Relaxed structures: I-42m Cu2WS4(001) on R-3m GeSb2Te4(0001)

5 cells of Cu2WS4(001) on 9 of GeSb2Te4(0001), with [1-10] along [10-10]; the film is strained by +0.4% and −3.3% in the plane and +2.1% along its normal. The learned potential PET-MAD placed the film on the substrate, for up to three pairs of terminations. DFT then relaxed up to 6 Å on each side of the interface, with the rest of the substrate held and the rest of the film rigid, and the same atoms of each slab alone.

The interface (40 Cu, 18 Ge, 80 S, 36 Sb, 72 Te and 20 W atoms), relaxed in r2SCAN+rVV10:
266
Lattice="0 7.3783 0 -19.1692 -3.6891 0 0 0 60.48" pbc="T T F"
Te -19.167 -1.229 7.38
Te -14.908 -1.229 7.38
Te -10.648 -1.229 7.38
Te -6.388 -1.229 7.38
Te -17.037 2.46 7.38
Te -12.777 2.46 7.38
Te -8.518 2.46 7.38
Te -4.258 2.46 7.38
Te -2.128 6.149 7.38
Sb -17.034 -2.457 9.079
Sb -12.774 -2.457 9.079
Sb -19.164 1.232 9.079
Sb -14.904 1.232 9.079
Sb -10.644 1.232 9.079
Sb -6.384 1.232 9.079
Sb -2.124 1.232 9.079
Sb -8.514 4.921 9.079
Sb -4.254 4.921 9.079
Te -17.038 0.002 11.089
Te -12.778 0.002 11.089
Te -8.518 0.002 11.089
Te -4.258 0.002 11.089
Te 0.001 0.002 11.089
Te -14.908 3.692 11.089
Te -10.648 3.691 11.089
Te -6.388 3.691 11.089
Te -2.129 3.691 11.089
Ge -14.909 -1.23 12.746
Ge -10.65 -1.23 12.746
Ge -6.39 -1.23 12.746
Ge -17.039 2.459 12.746
Ge -12.78 2.459 12.746
Ge -8.52 2.459 12.746
Ge -4.26 2.459 12.746
Ge 0 2.459 12.746
Ge -2.13 6.149 12.746
Te -17.039 -2.459 14.434
Te -12.78 -2.459 14.434
Te -14.909 1.23 14.434
Te -10.65 1.23 14.434
Te -6.39 1.23 14.434
Te -2.13 1.23 14.434
Te -8.52 4.919 14.434
Te -4.26 4.919 14.434
Te 0 4.919 14.434
Sb -17.039 0 16.443
Sb -12.78 0 16.443
Sb -8.52 0 16.443
Sb -4.26 0 16.443
Sb 0 0 16.443
Sb -14.909 3.689 16.443
Sb -10.65 3.689 16.443
Sb -6.39 3.689 16.443
Sb -2.13 3.689 16.443
Te -14.909 -1.23 18.143
Te -10.65 -1.23 18.143
Te -6.39 -1.23 18.143
Te -17.039 2.459 18.143
Te -12.78 2.459 18.143
Te -8.52 2.459 18.143
Te -4.26 2.459 18.143
Te 0 2.459 18.143
Te -2.13 6.149 18.143
Te -17.039 -2.459 21.098
Te -12.78 -2.459 21.098
Te -14.909 1.23 21.098
Te -10.65 1.23 21.098
Te -6.39 1.23 21.098
Te -2.13 1.23 21.098
Te -8.52 4.919 21.098
Te -4.26 4.919 21.098
Te 0 4.919 21.098
Sb -17.039 0 22.798
Sb -12.78 0 22.798
Sb -8.52 0 22.798
Sb -4.26 0 22.798
Sb 0 0 22.798
Sb -14.909 3.689 22.798
Sb -10.65 3.689 22.798
Sb -6.39 3.689 22.798
Sb -2.13 3.689 22.798
Te -14.909 -1.23 24.807
Te -10.65 -1.23 24.807
Te -6.39 -1.23 24.807
Te -17.039 2.459 24.807
Te -12.78 2.459 24.807
Te -8.52 2.459 24.807
Te -4.26 2.459 24.807
Te 0 2.459 24.807
Te -2.13 6.149 24.807
Ge -17.039 -2.459 26.496
Ge -12.78 -2.459 26.496
Ge -14.909 1.23 26.496
Ge -10.65 1.23 26.496
Ge -6.39 1.23 26.496
Ge -2.13 1.23 26.496
Ge -8.52 4.919 26.496
Ge -4.26 4.919 26.496
Ge 0 4.919 26.496
Te -17.033 0.004 28.169
Te -12.774 0.009 28.174
Te -8.516 0.009 28.165
Te -4.26 0.013 28.174
Te -0.006 0.009 28.165
Te -14.917 3.697 28.173
Te -10.656 3.693 28.17
Te -6.392 3.692 28.173
Te -2.127 3.693 28.173
Sb -14.907 -1.216 30.179
Sb -10.647 -1.223 30.184
Sb -6.389 -1.225 30.19
Sb -17.049 2.469 30.181
Sb -12.789 2.475 30.176
Sb -8.524 2.474 30.169
Sb -4.26 2.479 30.171
Sb 0.001 2.474 30.171
Sb -2.134 6.154 30.191
Te -17.022 -2.45 31.863
Te -12.759 -2.437 31.875
Te -10.671 1.24 31.857
Te -6.396 1.242 31.852
Te -2.12 1.243 31.857
Te -14.937 1.251 31.87
Te -8.509 4.931 31.886
Te -4.264 4.946 31.893
Te -0.018 4.929 31.887
S -17.647 -0.554 34.908
S -14.026 -0.577 34.915
S -9.978 -0.579 34.912
S -6.357 -0.591 34.921
S -17.866 3.114 34.91
S -13.817 3.117 34.915
S -10.195 3.139 34.908
S -6.148 3.14 34.917
S -2.527 3.138 34.916
S -2.318 6.788 34.921
Cu -17.761 -2.409 36.237
W -15.839 -0.569 36.222
W -8.17 -0.573 36.226
Cu -10.081 1.281 36.233
Cu -6.253 1.275 36.234
Cu -2.421 1.276 36.235
W -12.004 3.121 36.222
W -4.337 3.123 36.226
W -0.504 6.806 36.225
Cu -13.926 -2.419 36.262
Cu -17.75 1.28 36.266
Cu -13.916 1.27 36.255
Cu -10.091 4.967 36.272
Cu -6.255 4.962 36.291
Cu -2.418 4.961 36.288
S -15.85 -2.379 37.525
S -15.831 1.236 37.533
S -8.168 1.246 37.515
S -0.506 1.245 37.517
S -11.994 1.308 37.521
S -4.337 1.304 37.515
S -12.011 4.923 37.538
S -8.178 5.008 37.55
S -0.494 5.007 37.546
S -4.336 4.916 37.556
S -17.86 -0.57 40.05
S -13.821 -0.568 40.05
S -10.192 -0.57 40.05
S -6.153 -0.568 40.05
S -17.654 3.121 40.05
S -14.026 3.119 40.05
S -9.987 3.121 40.05
S -6.358 3.119 40.05
S -2.319 3.121 40.05
S -2.524 6.808 40.05
Cu -17.756 -2.409 41.389
Cu -13.921 -2.418 41.389
W -12.008 -0.569 41.354
W -4.34 -0.569 41.354
Cu -17.755 1.271 41.389
Cu -13.922 1.28 41.389
Cu -10.087 1.271 41.389
Cu -6.255 1.28 41.389
Cu -2.419 1.271 41.389
W -15.842 3.12 41.354
W -8.174 3.12 41.354
W -0.506 3.12 41.354
Cu -10.088 4.969 41.389
Cu -6.253 4.96 41.389
Cu -2.421 4.969 41.389
S -15.843 -2.456 42.665
S -12.009 1.233 42.665
S -4.341 1.233 42.665
S -15.839 1.319 42.669
S -8.171 1.319 42.669
S -0.504 1.319 42.669
S -8.175 4.922 42.665
S -0.508 4.922 42.665
S -12.005 5.009 42.669
S -4.338 5.009 42.669
S -17.654 -0.568 45.208
S -14.026 -0.57 45.208
S -9.987 -0.568 45.208
S -6.358 -0.57 45.208
S -17.86 3.119 45.208
S -13.821 3.121 45.208
S -10.192 3.119 45.208
S -6.153 3.121 45.208
S -2.524 3.119 45.208
S -2.319 6.81 45.208
Cu -17.755 -2.419 46.547
Cu -13.922 -2.409 46.547
W -15.842 -0.569 46.512
W -8.174 -0.569 46.512
Cu -17.756 1.28 46.547
Cu -13.921 1.271 46.547
Cu -10.088 1.28 46.547
Cu -6.253 1.271 46.547
Cu -2.421 1.28 46.547
W -12.008 3.12 46.512
W -4.34 3.12 46.512
Cu -10.087 4.96 46.547
Cu -6.255 4.969 46.547
Cu -2.419 4.96 46.547
W -0.506 6.809 46.512
S -15.839 -2.37 47.827
S -15.843 1.233 47.824
S -8.175 1.233 47.824
S -0.508 1.233 47.824
S -12.005 1.319 47.827
S -4.338 1.319 47.827
S -12.009 4.922 47.824
S -4.341 4.922 47.824
S -8.171 5.009 47.827
S -0.504 5.009 47.827
S -17.87 -0.572 50.41
S -13.814 -0.571 50.415
S -10.203 -0.572 50.41
S -6.147 -0.571 50.415
S -17.648 3.118 50.415
S -14.037 3.117 50.41
S -9.98 3.118 50.415
S -6.369 3.117 50.41
S -2.313 3.118 50.415
S -2.535 6.806 50.41
Cu -17.753 -2.411 51.748
Cu -13.919 -2.42 51.749
W -12.007 -0.571 51.731
W -4.34 -0.571 51.731
Cu -17.753 1.269 51.749
Cu -13.92 1.278 51.748
Cu -10.086 1.269 51.749
Cu -6.252 1.278 51.748
Cu -2.418 1.269 51.749
W -15.841 3.118 51.731
W -8.173 3.118 51.731
W -0.506 3.118 51.731
Cu -10.086 4.968 51.748
Cu -6.252 4.958 51.749
Cu -2.418 4.968 51.748
S -15.841 -2.449 53.033
S -12.007 1.24 53.033
S -4.339 1.24 53.033
S -15.839 1.307 53.035
S -8.171 1.307 53.035
S -0.504 1.307 53.035
S -8.173 4.929 53.033
S -0.505 4.929 53.033
S -12.005 4.996 53.035
S -4.338 4.996 53.035

The strained slab of I-42m Cu2WS4(001) alone (40 Cu, 80 S and 20 W atoms), relaxed in r2SCAN+rVV10:
140
Lattice="0 7.3783 0 -19.1692 -3.6891 0 0 0 32" pbc="T T F"
S -17.66 -0.567 6.933
S -14.027 -0.567 6.933
S -9.994 -0.567 6.934
S -6.36 -0.567 6.931
S -17.86 3.122 6.932
S -13.827 3.122 6.934
S -10.193 3.122 6.934
S -6.16 3.122 6.932
S -2.526 3.123 6.929
S -2.325 6.811 6.93
W -15.844 -0.567 8.23
W -8.176 -0.567 8.23
W -12.01 3.122 8.231
W -4.342 3.122 8.228
W -0.508 6.812 8.228
Cu -17.76 -2.412 8.277
Cu -13.926 -2.411 8.278
Cu -17.76 1.278 8.277
Cu -13.926 1.277 8.279
Cu -10.092 1.279 8.279
Cu -6.258 1.277 8.276
Cu -2.424 1.279 8.274
Cu -10.093 4.967 8.278
Cu -6.259 4.967 8.276
Cu -2.425 4.967 8.274
S -15.844 -2.368 9.549
S -15.844 1.234 9.55
S -8.175 1.234 9.549
S -0.509 1.234 9.547
S -4.341 1.321 9.547
S -4.341 4.923 9.547
S -8.175 5.011 9.549
S -0.509 5.011 9.547
S -12.009 1.322 9.55
S -12.01 4.923 9.55
S -17.862 -0.564 12.118
S -13.823 -0.562 12.118
S -10.195 -0.564 12.118
S -6.155 -0.562 12.118
S -17.657 3.127 12.118
S -14.028 3.125 12.118
S -9.989 3.127 12.118
S -6.361 3.125 12.118
S -2.322 3.127 12.118
S -2.527 6.814 12.118
W -12.011 -0.563 13.422
W -4.343 -0.563 13.422
W -15.845 3.126 13.422
W -8.177 3.126 13.422
W -0.509 3.126 13.422
Cu -17.759 -2.403 13.457
Cu -13.924 -2.412 13.457
Cu -17.758 1.277 13.457
Cu -13.925 1.286 13.457
Cu -10.09 1.277 13.457
Cu -6.257 1.286 13.457
Cu -2.422 1.277 13.457
Cu -10.091 4.975 13.457
Cu -6.256 4.966 13.457
Cu -2.423 4.975 13.457
S -15.846 -2.45 14.733
S -12.012 1.239 14.733
S -4.344 1.239 14.733
S -15.842 1.326 14.737
S -8.174 1.326 14.737
S -0.506 1.326 14.737
S -8.178 4.929 14.733
S -0.51 4.929 14.733
S -12.008 5.015 14.737
S -4.34 5.015 14.737
S -17.657 -0.562 17.276
S -14.028 -0.564 17.276
S -9.989 -0.562 17.276
S -6.361 -0.564 17.276
S -17.862 3.125 17.276
S -13.823 3.127 17.276
S -10.195 3.125 17.276
S -6.155 3.127 17.276
S -2.527 3.125 17.276
S -2.322 6.816 17.276
Cu -17.758 -2.412 18.616
Cu -13.925 -2.403 18.615
W -15.845 -0.563 18.58
W -8.177 -0.563 18.58
Cu -17.759 1.286 18.615
Cu -13.924 1.277 18.616
Cu -10.091 1.286 18.615
Cu -6.256 1.277 18.616
Cu -2.423 1.286 18.615
W -12.011 3.126 18.58
W -4.343 3.126 18.58
Cu -10.09 4.966 18.616
Cu -6.257 4.975 18.615
Cu -2.422 4.966 18.616
W -0.509 6.816 18.58
S -15.842 -2.363 19.895
S -15.846 1.239 19.892
S -8.178 1.24 19.892
S -0.51 1.239 19.892
S -12.008 1.326 19.895
S -4.34 1.326 19.895
S -12.012 4.929 19.892
S -4.344 4.929 19.892
S -8.174 5.015 19.895
S -0.506 5.015 19.895
S -17.873 -0.566 22.478
S -13.817 -0.565 22.483
S -10.205 -0.565 22.478
S -6.149 -0.565 22.483
S -17.651 3.124 22.483
S -14.039 3.124 22.478
S -9.983 3.124 22.483
S -6.372 3.124 22.478
S -2.315 3.124 22.483
S -2.538 6.813 22.478
Cu -17.756 -2.404 23.816
Cu -13.922 -2.413 23.817
W -12.01 -0.564 23.799
W -4.342 -0.564 23.799
Cu -17.756 1.276 23.817
Cu -13.922 1.285 23.816
Cu -10.088 1.276 23.817
Cu -6.255 1.285 23.816
Cu -2.42 1.276 23.817
W -15.844 3.125 23.799
W -8.176 3.125 23.799
W -0.508 3.125 23.799
Cu -10.088 4.974 23.816
Cu -6.254 4.965 23.817
Cu -2.421 4.974 23.816
S -15.844 -2.442 25.101
S -12.01 1.247 25.101
S -4.342 1.247 25.101
S -15.842 1.313 25.103
S -8.174 1.313 25.103
S -0.506 1.313 25.103
S -8.176 4.936 25.101
S -0.508 4.936 25.101
S -12.008 5.002 25.103
S -4.34 5.002 25.103
